Relaxed structures: Ti2CuAl3

One point defect at a time was put into Ti2CuAl3: Cu vacancy; Ti-on-Cu antisite. The perfect cell has 48 atoms. Its lattice was held, and the atoms relaxed.

Ti2CuAl3 (R-3m), relaxed in r2SCAN:
{"group": "R-3m", "cell": {"a": 5.122, "c": 11.915}, "sites": [["Al", "9d", 0, 0.5, 0.5], ["Cu", "3a", 0, 0, 0], ["Ti", "6c", 0, 0, 0.3771]]}

Ti2CuAl3 (R-3m), relaxed in PBEsol:
{"group": "R-3m", "cell": {"a": 5.108, "c": 11.85}, "sites": [["Al", "9d", 0, 0.5, 0.5], ["Cu", "3a", 0, 0, 0], ["Ti", "6c", 0, 0, 0.3773]]}

A neutral Cu vacancy in Ti2CuAl3 (R-3m), 48-atom cell, relaxed in r2SCAN:
{"group": "R-3m", "cell": {"a": 10.244, "c": 23.83}, "sites": [["Al", "18h", 0.0834, 0.1668, 0.417], ["Al", "18h", 0.0835, 0.167, 0.9212], ["Al", "36i", 0, 0.2497, 0.7503], ["Cu", "3b", 0, 0, 0.5], ["Cu", "9d", 0, 0.5, 0.5], ["Cu", "9e", 0, 0.5, 0], ["Ti", "6c", 0, 0, 0.1862], ["Ti", "6c", 0, 0, 0.3113], ["Ti", "18h", 0.0015, 0.5008, 0.8106], ["Ti", "18h", 0.0078, 0.5039, 0.3112]]}

A neutral Cu vacancy in Ti2CuAl3 (R-3m), 48-atom cell, relaxed in PBEsol:
{"group": "R-3m", "cell": {"a": 10.215, "c": 23.7}, "sites": [["Al", "18h", 0.0835, 0.1669, 0.4172], ["Al", "18h", 0.0835, 0.1669, 0.9221], ["Al", "36i", 0, 0.2497, 0.7504], ["Cu", "3b", 0, 0, 0.5], ["Cu", "9d", 0, 0.5, 0.5], ["Cu", "9e", 0, 0.5, 0], ["Ti", "6c", 0, 0, 0.1859], ["Ti", "6c", 0, 0, 0.3113], ["Ti", "18h", 0.0021, 0.5011, 0.8104], ["Ti", "18h", 0.0088, 0.5044, 0.311]]}

A neutral Ti-on-Cu antisite in Ti2CuAl3 (R-3m), 48-atom cell, relaxed in r2SCAN:
{"group": "R-3m", "cell": {"a": 10.244, "c": 23.83}, "sites": [["Al", "18h", 0.0833, 0.1665, 0.4163], ["Al", "18h", 0.0843, 0.1687, 0.9125], ["Al", "36i", 0.0009, 0.2498, 0.2499], ["Cu", "3b", 0, 0, 0.5], ["Cu", "9d", 0, 0.5, 0.5], ["Cu", "9e", 0, 0.5, 0], ["Ti", "3a", 0, 0, 0], ["Ti", "6c", 0, 0, 0.1901], ["Ti", "6c", 0, 0, 0.3119], ["Ti", "18h", 0.002, 0.501, 0.1881], ["Ti", "18h", 0.0032, 0.5016, 0.6877]]}

A neutral Ti-on-Cu antisite in Ti2CuAl3 (R-3m), 48-atom cell, relaxed in PBEsol:
{"group": "R-3m", "cell": {"a": 10.215, "c": 23.7}, "sites": [["Al", "18h", 0.0833, 0.1665, 0.4163], ["Al", "18h", 0.0843, 0.1686, 0.9125], ["Al", "36i", 0.0009, 0.2497, 0.2499], ["Cu", "3b", 0, 0, 0.5], ["Cu", "9d", 0, 0.5, 0.5], ["Cu", "9e", 0, 0.5, 0], ["Ti", "3a", 0, 0, 0], ["Ti", "6c", 0, 0, 0.1902], ["Ti", "6c", 0, 0, 0.3117], ["Ti", "18h", 0.0022, 0.5011, 0.1881], ["Ti", "18h", 0.0035, 0.5018, 0.6878]]}
